Trigonal K2LiMnH6 from first principles

This crystal was derived from Cs2LiMnH6 (P-3m1; itself a constructed crystal) by replacing Cs by K.

Structure relaxed by PBEsol in the program VASP. Also run on that structure: G0W0@r2SCAN (VASP). Relaxed separately: the machine-learned potential PET-OMat-S.

Computing times, on virtual CPUs of a shared AMD EPYC server
Method | k-points | One run
PBEsol (VASP) | 7×7×7 | not given
r2SCAN+rVV10 (our DFT code) | 7×7×7 | 50 s on 2 CPUs
MS-B86bl (VASP) | 7×7×7 | not given
HSE06 (our DFT code) | 7×7×7 | 44 s on 8 CPUs
G0W0@r2SCAN (VASP) | 4×4×4 | not given
evGW0@r2SCAN (VASP) | 2×2×2 | not given
PET-OMat-S | n/a | under 1 s on 1 CPU
One run is the wall time to compute the 10-atom cell from scratch, at fixed geometry with those k-points, plus any analysis of its bands, orbitals and charges, which differs between methods.

The G0W0@r2SCAN gap is rough, as its basis and k-mesh aren't fully converged. The formation energy's elemental references include antiferromagnetic fcc Mn. Bulk K2LiMnH6 was computed with parallel spins. At its relaxed geometry under PBEsol, the lower of two antiparallel starts ends within 15 meV per magnetic atom, so the true order is left open.

{"space_group": "P-3m1 (No. 164)", "abc_angstrom": [5.611, 5.611, 4.854], "angles": [90, 90, 120], "sites": [["H", "6i", 0.2727, 0.1364, 0.2942], ["Li", "1a", 0, 0, 0], ["Mn", "1b", 0, 0, 0.5], ["K", "2d", 0.3333, 0.6667, 0.2742]]}

Method | Band gap (eV) | Formation energy (eV/atom) | Spin moment per atom (μB) | Volume per atom (Å³)
PBEsol | 0.10 | −0.226 | 0.20 | 13.23
G0W0@r2SCAN | 2.50 | n/a | n/a | n/a
PET-OMat-S | n/a | −0.228 | n/a | 13.90

The PBEsol gap is so narrow that the bands may be crossed or inverted. PBEsol+DMFT in the program w2dynamics has no result, as its self-consistent loop didn't settle.

At 0 K, PBEsol finds no imaginary vibration at the zone centre.